Relaxed structures: Fm-3m Ag(111) on Pm-3m TmIn3(111)

16 cells of Ag(111) on 3 of TmIn3(111), with [1-10] along [1-21]; the film is strained by −3.4% and −3.4% in the plane and +2.9% along its normal. The learned potential PET-MAD placed the film on the substrate, for up to three pairs of terminations. DFT then relaxed up to 6 Å on each side of the interface, with the rest of the substrate held and the rest of the film rigid, and the same atoms of each slab alone.

The interface (Ag80In45Tm15), relaxed in r2SCAN+rVV10:
140
Lattice="0 11.1557 0 -9.6611 -5.5778 0 0 0 38.4" pbc="T T F"
In -8.038 -4.637 7.66
In -6.439 -1.885 7.663
In -8.066 0.94 7.662
In -4.817 0.941 7.66
In -1.625 0.94 7.662
In -9.659 3.693 7.663
In -3.218 3.693 7.663
In -4.845 6.518 7.662
In -1.597 6.519 7.66
Tm -3.222 -1.858 7.875
Tm -6.442 3.72 7.875
Tm -0.001 3.72 7.875
In -8.032 -2.8 10.423
In -4.854 -2.801 10.422
In -3.222 0.028 10.419
In -8.074 2.777 10.422
In -4.811 2.777 10.423
In -1.634 2.777 10.422
In -6.443 5.606 10.419
In -0.002 5.606 10.419
In -1.591 8.355 10.423
Tm -6.44 -0.002 10.505
Tm -3.22 5.576 10.505
Tm 0 11.154 10.505
Tm -6.441 -3.719 13.106
In -8.051 -0.93 13.106
In -4.83 -0.93 13.106
In -1.61 -0.93 13.106
In -6.441 1.859 13.106
Tm -3.22 1.859 13.106
In 0 1.859 13.106
In -8.051 4.648 13.106
In -4.83 4.648 13.106
In -1.61 4.648 13.106
In -3.22 7.437 13.106
Tm 0 7.437 13.106
In -8.048 -4.641 15.72
Tm -9.649 -1.86 15.749
In -1.619 0.934 15.73
In -9.644 3.72 15.723
Tm -6.427 3.72 15.749
In -3.217 3.723 15.723
In -4.834 6.524 15.731
In -1.597 6.501 15.723
In -6.435 -1.852 15.751
In -8.054 0.938 15.762
In -4.827 0.93 15.751
Tm -3.212 9.297 15.754
Tm -0.001 0.017 18.309
Tm -3.221 5.594 18.312
Tm -6.445 0.013 18.352
In -3.21 -0.008 18.45
In -1.611 2.805 18.375
In -6.449 5.588 18.373
In -1.592 8.368 18.383
In -8.052 -2.772 18.463
In -4.796 -2.763 18.455
In -8.027 2.831 18.451
In -4.831 2.81 18.462
In -0.008 5.567 18.46
Ag -8.792 -4.136 20.943
Ag -6.374 -2.712 20.904
Ag -1.545 0.055 20.944
Ag -8.765 1.431 20.892
Ag -3.97 1.442 20.902
Ag -8.78 4.242 20.948
Ag -3.959 4.234 20.948
Ag -3.95 7.029 20.943
Ag -8.765 -1.325 20.975
Ag -3.977 -1.336 20.989
Ag -6.368 2.824 20.984
Ag -1.548 5.629 20.956
Ag -1.535 2.843 21.118
Ag -6.361 5.635 21.115
Ag -1.535 8.429 21.113
Ag -6.362 0.059 21.224
Ag -7.982 -2.752 23.391
Ag -3.158 0.046 23.397
Ag -0.739 1.426 23.445
Ag -7.991 2.823 23.391
Ag -3.166 2.821 23.433
Ag -7.993 5.617 23.437
Ag -3.159 5.615 23.403
Ag -5.572 7.022 23.435
Ag -0.734 7.007 23.427
Ag -3.16 8.407 23.448
Ag -0.738 9.805 23.445
Ag -5.567 -1.372 23.482
Ag -8.006 0.043 23.477
Ag -5.56 1.447 23.491
Ag -5.575 4.215 23.453
Ag -0.738 4.225 23.451
Ag -9.605 -2.763 25.848
Ag -7.19 -1.369 25.848
Ag -9.605 0.026 25.848
Ag -4.774 0.026 25.848
Ag -7.19 1.42 25.848
Ag -2.359 1.42 25.848
Ag -9.605 2.815 25.848
Ag -4.774 2.815 25.848
Ag -7.19 4.209 25.848
Ag -2.359 4.209 25.848
Ag -9.605 5.604 25.848
Ag -4.774 5.604 25.848
Ag -7.19 6.998 25.848
Ag -2.359 6.998 25.848
Ag -4.774 8.393 25.848
Ag -2.359 9.787 25.848
Ag -8.8 -4.161 28.26
Ag -6.385 -2.767 28.26
Ag -8.8 -1.372 28.26
Ag -3.97 -1.372 28.26
Ag -6.385 0.022 28.26
Ag -1.554 0.022 28.26
Ag -8.8 1.417 28.26
Ag -3.97 1.417 28.26
Ag -6.385 2.811 28.26
Ag -1.554 2.811 28.26
Ag -8.8 4.206 28.26
Ag -3.97 4.206 28.26
Ag -6.385 5.6 28.26
Ag -1.554 5.6 28.26
Ag -3.97 6.995 28.26
Ag -1.554 8.389 28.26
Ag -7.996 -2.764 30.699
Ag -5.581 -1.37 30.699
Ag -7.996 0.025 30.699
Ag -3.166 0.025 30.699
Ag -5.581 1.419 30.699
Ag -0.75 1.419 30.699
Ag -7.996 2.814 30.699
Ag -3.166 2.814 30.699
Ag -5.581 4.208 30.699
Ag -0.75 4.208 30.699
Ag -7.996 5.603 30.699
Ag -3.166 5.603 30.699
Ag -5.581 6.997 30.699
Ag -0.75 6.997 30.699
Ag -3.166 8.392 30.699
Ag -0.75 9.786 30.699

The strained slab of Fm-3m Ag(111) alone (Ag80), relaxed in r2SCAN+rVV10:
80
Lattice="0 11.1557 0 -9.6611 -5.5778 0 0 0 23.04" pbc="T T F"
Ag -8.776 -4.125 6.67
Ag -6.361 -2.73 6.67
Ag -8.776 -1.336 6.67
Ag -3.946 -1.336 6.67
Ag -6.361 0.059 6.67
Ag -1.53 0.059 6.67
Ag -8.776 1.453 6.67
Ag -3.946 1.453 6.67
Ag -6.361 2.848 6.67
Ag -1.53 2.848 6.67
Ag -8.776 4.242 6.67
Ag -3.946 4.242 6.67
Ag -6.361 5.637 6.67
Ag -1.53 5.636 6.67
Ag -3.946 7.031 6.67
Ag -1.53 8.425 6.67
Ag -7.97 -2.729 9.109
Ag -5.555 -1.335 9.109
Ag -7.97 0.059 9.109
Ag -3.14 0.059 9.109
Ag -5.555 1.454 9.109
Ag -0.724 1.454 9.109
Ag -7.97 2.848 9.109
Ag -3.14 2.848 9.109
Ag -5.555 4.243 9.109
Ag -0.724 4.243 9.109
Ag -7.97 5.637 9.109
Ag -3.14 5.637 9.109
Ag -5.555 7.032 9.109
Ag -0.724 7.032 9.109
Ag -3.14 8.426 9.109
Ag -0.724 9.821 9.109
Ag -9.582 -5.518 11.52
Ag -7.167 -4.123 11.52
Ag -9.582 -2.729 11.52
Ag -4.751 -2.729 11.52
Ag -7.167 -1.334 11.52
Ag -2.336 -1.334 11.52
Ag -9.582 0.06 11.52
Ag -4.751 0.06 11.52
Ag -7.167 1.455 11.52
Ag -2.336 1.455 11.52
Ag -9.582 2.849 11.52
Ag -4.751 2.849 11.52
Ag -7.167 4.243 11.52
Ag -2.336 4.243 11.52
Ag -4.751 5.638 11.52
Ag -2.336 7.032 11.52
Ag -8.777 -4.127 13.931
Ag -6.362 -2.733 13.931
Ag -8.777 -1.338 13.931
Ag -3.947 -1.338 13.931
Ag -6.362 0.056 13.931
Ag -1.531 0.056 13.931
Ag -8.777 1.451 13.931
Ag -3.947 1.451 13.931
Ag -6.362 2.845 13.931
Ag -1.531 2.845 13.931
Ag -8.777 4.24 13.931
Ag -3.947 4.24 13.931
Ag -6.362 5.634 13.931
Ag -1.531 5.634 13.931
Ag -3.947 7.029 13.931
Ag -1.531 8.423 13.931
Ag -7.973 -2.73 16.37
Ag -5.558 -1.335 16.37
Ag -7.973 0.059 16.37
Ag -3.143 0.059 16.37
Ag -5.558 1.454 16.37
Ag -0.727 1.454 16.37
Ag -7.973 2.848 16.37
Ag -3.143 2.848 16.37
Ag -5.558 4.242 16.37
Ag -0.727 4.242 16.37
Ag -7.973 5.637 16.37
Ag -3.143 5.637 16.37
Ag -5.558 7.031 16.37
Ag -0.727 7.031 16.37
Ag -3.143 8.426 16.37
Ag -0.727 9.82 16.37
